Relaxed structures: Fm-3m Pt(100) on I41md NbP(001)

13 cells of Pt(100) on 9 of NbP(001), with [05-1] along [010]; the film is strained by −0.3% and −0.3% in the plane and +0.6% along its normal. The learned potential PET-MAD placed the film on the substrate, for up to three pairs of terminations. DFT then relaxed up to 6 Å on each side of the interface, with the rest of the substrate held and the rest of the film rigid, and the same atoms of each slab alone.

The interface (Nb45P45Pt78), relaxed in r2SCAN+rVV10:
168
Lattice="10.0029 0 0 0 10.0029 0 0 0 38.4" pbc="T T F"
P 1.668 1.659 7.036
P 5.002 1.659 7.036
P 8.336 1.659 7.036
P 1.668 4.993 7.036
P 5.002 4.993 7.036
P 8.336 4.993 7.036
P 1.668 8.327 7.036
P 5.002 8.327 7.036
P 8.336 8.327 7.036
Nb 0.003 3.326 7.919
Nb 3.338 3.326 7.919
Nb 6.672 3.326 7.919
Nb 0.003 6.66 7.919
Nb 3.338 6.66 7.919
Nb 6.672 6.66 7.919
Nb 0.003 9.994 7.919
Nb 3.338 9.994 7.919
Nb 6.672 9.994 7.919
P 0.002 1.66 9.856
P 3.336 1.66 9.856
P 6.67 1.66 9.856
P 0.002 4.994 9.856
P 3.336 4.994 9.856
P 6.67 4.994 9.856
P 0.002 8.328 9.856
P 3.336 8.328 9.856
P 6.67 8.328 9.856
Nb 1.668 3.328 10.821
Nb 5.003 3.328 10.821
Nb 8.337 3.328 10.821
Nb 1.668 6.662 10.821
Nb 5.003 6.662 10.821
Nb 8.337 6.662 10.821
Nb 1.668 9.997 10.821
Nb 5.003 9.997 10.821
Nb 8.337 9.997 10.821
P 0 0 12.711
P 3.334 0 12.711
P 6.669 0 12.711
P 0 3.334 12.711
P 3.334 3.334 12.711
P 6.669 3.334 12.711
P 0 6.669 12.711
P 3.334 6.669 12.711
P 6.669 6.669 12.711
Nb 1.667 1.667 13.654
Nb 5.002 1.667 13.654
Nb 8.336 1.667 13.654
Nb 1.667 5.002 13.654
Nb 5.002 5.002 13.654
Nb 8.336 5.002 13.654
Nb 1.667 8.336 13.654
Nb 5.002 8.336 13.654
Nb 8.336 8.336 13.654
P 8.322 0 15.556
P 1.67 3.342 15.554
P 5.014 3.336 15.557
P 8.337 3.345 15.558
P 1.667 6.669 15.562
P 5.008 6.664 15.568
P 8.328 6.674 15.568
P 1.663 9.996 15.554
P 4.999 9.993 15.558
Nb 0 1.672 16.472
Nb 3.334 1.664 16.473
Nb 6.668 1.668 16.494
Nb 0.003 5.012 16.51
Nb 3.352 4.996 16.508
Nb 6.679 5.004 16.535
Nb 3.33 8.326 16.511
Nb 6.656 8.335 16.534
Nb 9.985 8.342 16.507
P 4.992 1.619 18.389
P 1.667 1.669 18.378
P 8.345 1.722 18.388
P 1.697 5.005 18.406
P 1.635 8.334 18.406
P 5.04 4.965 18.456
P 8.372 5.056 18.458
P 4.962 8.286 18.459
P 8.296 8.38 18.452
Nb 9.97 0.094 19.34
Nb 3.366 3.245 19.341
Nb 0.076 3.359 19.346
Nb 3.256 9.98 19.348
Nb 6.617 0.024 19.414
Nb 6.722 3.318 19.418
Nb 3.317 6.605 19.432
Nb 0.012 6.736 19.426
Nb 6.669 6.674 19.524
Pt 1.669 1.686 21.202
Pt 7.872 0.904 21.497
Pt 5.463 2.473 21.509
Pt 0.885 5.487 21.509
Pt 2.46 7.896 21.504
Pt 7.004 4.791 21.582
Pt 4.78 6.357 21.611
Pt 8.563 7.018 21.607
Pt 6.338 8.581 21.583
Pt 4.069 0.165 21.674
Pt 9.274 3.212 21.677
Pt 3.192 4.094 21.656
Pt 0.146 9.288 21.663
Pt 5.937 0.555 23.598
Pt 9.78 1.287 23.552
Pt 3.558 2.09 23.552
Pt 7.406 2.821 23.599
Pt 1.273 3.588 23.554
Pt 5.125 4.386 23.605
Pt 8.965 5.143 23.611
Pt 2.8 5.954 23.598
Pt 0.54 7.425 23.597
Pt 4.377 8.238 23.612
Pt 8.215 8.993 23.603
Pt 2.067 9.793 23.555
Pt 6.671 6.689 23.661
Pt 3.97 0.163 25.544
Pt 9.372 3.214 25.543
Pt 3.195 3.989 25.545
Pt 0.143 9.391 25.543
Pt 7.838 0.92 25.57
Pt 1.669 1.689 25.568
Pt 5.503 2.456 25.569
Pt 7.052 4.754 25.579
Pt 0.899 5.524 25.571
Pt 4.732 6.306 25.576
Pt 8.609 7.074 25.576
Pt 2.439 7.857 25.572
Pt 6.29 8.627 25.579
Pt 5.901 0.535 27.518
Pt 9.749 1.304 27.518
Pt 3.593 2.074 27.518
Pt 7.44 2.843 27.518
Pt 1.285 3.612 27.518
Pt 5.132 4.382 27.518
Pt 8.979 5.151 27.518
Pt 2.824 5.921 27.518
Pt 6.671 6.69 27.518
Pt 0.515 7.46 27.518
Pt 4.362 8.229 27.518
Pt 8.21 8.999 27.518
Pt 2.054 9.768 27.518
Pt 3.978 0.15 29.488
Pt 7.825 0.919 29.488
Pt 1.67 1.689 29.488
Pt 5.517 2.458 29.488
Pt 9.364 3.228 29.488
Pt 3.209 3.997 29.488
Pt 7.056 4.766 29.488
Pt 0.9 5.536 29.488
Pt 4.748 6.305 29.488
Pt 8.595 7.075 29.488
Pt 2.439 7.844 29.488
Pt 6.287 8.614 29.488
Pt 0.131 9.383 29.488
Pt 5.902 0.535 31.41
Pt 9.749 1.305 31.41
Pt 3.594 2.074 31.41
Pt 7.441 2.844 31.41
Pt 1.285 3.613 31.41
Pt 5.133 4.383 31.41
Pt 8.98 5.152 31.41
Pt 2.824 5.922 31.41
Pt 6.671 6.691 31.41
Pt 0.516 7.461 31.41
Pt 4.363 8.23 31.41
Pt 8.21 8.999 31.41
Pt 2.055 9.769 31.41

The strained slab of Fm-3m Pt(100) alone (Pt78), relaxed in r2SCAN+rVV10:
78
Lattice="10.0029 0 0 0 10.0029 0 0 0 23.04" pbc="T T F"
Pt 3.977 0.163 6.662
Pt 7.824 0.932 6.662
Pt 1.669 1.702 6.662
Pt 5.515 2.471 6.662
Pt 9.363 3.241 6.662
Pt 3.208 4.01 6.662
Pt 7.054 4.78 6.662
Pt 0.899 5.549 6.662
Pt 4.746 6.318 6.662
Pt 8.594 7.088 6.662
Pt 2.438 7.857 6.662
Pt 6.285 8.627 6.662
Pt 0.13 9.397 6.662
Pt 5.9 0.547 8.58
Pt 9.747 1.316 8.58
Pt 3.592 2.085 8.58
Pt 7.439 2.855 8.579
Pt 1.283 3.624 8.579
Pt 5.131 4.394 8.58
Pt 8.978 5.163 8.58
Pt 2.822 5.933 8.58
Pt 6.67 6.703 8.58
Pt 0.514 7.472 8.58
Pt 4.361 8.241 8.58
Pt 8.209 9.011 8.58
Pt 2.053 9.78 8.58
Pt 3.976 0.161 10.537
Pt 7.823 0.93 10.537
Pt 1.667 1.699 10.537
Pt 5.515 2.469 10.537
Pt 9.362 3.238 10.537
Pt 3.206 4.008 10.537
Pt 7.054 4.777 10.537
Pt 0.898 5.547 10.537
Pt 4.745 6.316 10.537
Pt 8.592 7.086 10.537
Pt 2.437 7.855 10.537
Pt 6.284 8.625 10.537
Pt 0.128 9.394 10.537
Pt 5.899 0.544 12.502
Pt 9.746 1.314 12.502
Pt 3.591 2.083 12.502
Pt 7.438 2.853 12.502
Pt 1.282 3.622 12.502
Pt 5.13 4.392 12.502
Pt 8.977 5.161 12.502
Pt 2.821 5.931 12.502
Pt 6.669 6.7 12.502
Pt 0.513 7.47 12.502
Pt 4.36 8.239 12.502
Pt 8.207 9.008 12.502
Pt 2.052 9.778 12.502
Pt 3.976 0.16 14.472
Pt 7.823 0.929 14.472
Pt 1.668 1.698 14.472
Pt 5.515 2.468 14.472
Pt 9.362 3.237 14.472
Pt 3.207 4.007 14.472
Pt 7.054 4.776 14.472
Pt 0.898 5.546 14.472
Pt 4.745 6.315 14.472
Pt 8.593 7.085 14.472
Pt 2.437 7.854 14.472
Pt 6.284 8.623 14.472
Pt 0.129 9.393 14.472
Pt 5.9 0.545 16.393
Pt 9.747 1.315 16.393
Pt 3.591 2.084 16.393
Pt 7.439 2.854 16.393
Pt 1.283 3.623 16.393
Pt 5.13 4.393 16.393
Pt 8.978 5.162 16.393
Pt 2.822 5.932 16.393
Pt 6.669 6.701 16.393
Pt 0.514 7.47 16.393
Pt 4.361 8.24 16.393
Pt 8.208 9.009 16.393
Pt 2.053 9.779 16.393
